Relaxed surfaces of Hf6C5O (C2/m)

Miller indices refer to the conventional cell with roughly a = 5.7 Å, b = 9.8 Å, c = 5.7 Å, beta = 109.5°. A slab's termination, or an adsorbate's site, needn't be the most stable one. Unless it was free, the lattice is the bulk crystal's, which may come from another functional.

A (131) slab (25 C, 30 Hf and 5 O atoms), relaxed in r2SCAN:
60
Lattice="7.3144 0 0 -2.9291 8.786 0 0 0 24.3522" pbc="T T F"
C 3.675 3.666 7.549
C 2.205 0.72 7.563
Hf 4.386 1.47 7.647
C 6.573 2.19 7.567
Hf 1.475 2.926 7.646
C 0.738 5.141 7.565
O 5.115 6.587 7.601
C 2.195 8.053 7.552
Hf 7.287 0.055 7.668
Hf -1.443 4.333 7.665
Hf 2.887 5.839 7.654
Hf 0.048 7.344 7.664
C 7.311 0.005 9.84
O 4.382 1.465 9.781
C 1.475 2.928 9.847
C -1.455 4.387 9.834
C 2.926 5.853 9.838
C 0.006 7.327 9.833
Hf 2.149 0.712 9.887
Hf -0.668 2.225 9.913
Hf 3.628 3.72 9.9
Hf 0.726 5.126 9.87
Hf -2.175 6.584 9.931
Hf 2.218 7.99 9.908
Hf -0.002 0.007 12.125
C 2.203 0.731 12.176
Hf 4.408 1.456 12.227
C -0.723 2.205 12.18
Hf 1.498 2.855 12.18
C 3.658 3.666 12.166
Hf 5.804 4.364 12.167
O 0.738 5.124 12.176
Hf 2.987 5.885 12.185
C -2.182 6.583 12.186
Hf -0.022 7.394 12.172
C 2.199 8.044 12.173
Hf -0.742 2.258 14.445
Hf 3.651 3.664 14.422
Hf 2.144 8.024 14.439
Hf 2.256 0.75 14.465
C 4.409 1.458 14.512
C 1.47 2.922 14.519
C -1.45 4.396 14.514
Hf 0.75 5.123 14.482
C 2.931 5.862 14.518
Hf -2.152 6.529 14.452
C 0.001 7.321 14.505
O -2.906 8.784 14.571
Hf 4.433 1.408 16.684
Hf 1.428 2.905 16.688
Hf -1.411 4.41 16.699
Hf 2.919 5.916 16.687
Hf 0.001 7.323 16.706
Hf -2.91 8.779 16.705
C 2.2 0.742 16.789
C -0.719 2.196 16.801
O 3.675 3.662 16.751
C 0.738 5.107 16.787
C 5.115 6.583 16.803
C 2.218 8.059 16.785

A (10-1) slab (25 C, 30 Hf and 5 O atoms), relaxed in r2SCAN:
60
Lattice="6.5398 0 0 0 9.8164 0 0 0 24.3976" pbc="T T F"
C 1.643 1.652 7.579
C 4.893 1.65 7.578
C 1.628 4.908 7.585
O 4.913 4.908 7.604
C 1.643 8.165 7.579
C 4.893 8.166 7.578
Hf 0.004 0 7.684
Hf 3.265 0 7.656
Hf 0.03 3.234 7.674
Hf 3.24 3.228 7.689
Hf 0.03 6.583 7.674
Hf 3.24 6.588 7.689
O 3.267 0 9.79
C 0 0 9.869
Hf 1.598 1.671 9.936
Hf 4.942 1.67 9.915
C 0.001 3.273 9.858
C 3.269 3.267 9.859
Hf 1.632 4.908 9.879
C 0.001 6.543 9.858
C 3.269 6.55 9.859
Hf 1.598 8.145 9.936
Hf 4.942 8.146 9.915
Hf 4.905 4.908 9.967
Hf 6.532 0 12.141
C 4.904 1.639 12.199
C 1.634 1.653 12.199
Hf 3.304 3.22 12.188
Hf 6.504 3.22 12.209
O 1.634 4.908 12.199
C 4.904 4.908 12.199
Hf 3.304 6.597 12.188
Hf 6.504 6.597 12.209
C 1.634 8.164 12.199
C 4.904 8.178 12.199
Hf 3.276 0 12.257
Hf 4.903 4.908 14.431
C 3.268 0 14.529
Hf 1.67 1.671 14.462
Hf 4.866 1.67 14.482
C 3.267 3.273 14.54
C 6.539 3.267 14.539
Hf 1.636 4.908 14.518
C 3.267 6.543 14.54
C 6.539 6.55 14.539
Hf 1.67 8.145 14.462
Hf 4.866 8.146 14.482
O 0.001 0 14.607
Hf 0.003 0 16.742
Hf 3.264 0 16.713
Hf 0.028 3.228 16.708
Hf 3.238 3.234 16.723
Hf 0.028 6.588 16.708
Hf 3.238 6.583 16.723
C 1.624 1.652 16.818
C 4.915 1.65 16.82
C 1.64 4.908 16.812
O 4.895 4.908 16.793
C 1.624 8.165 16.818
C 4.915 8.166 16.82
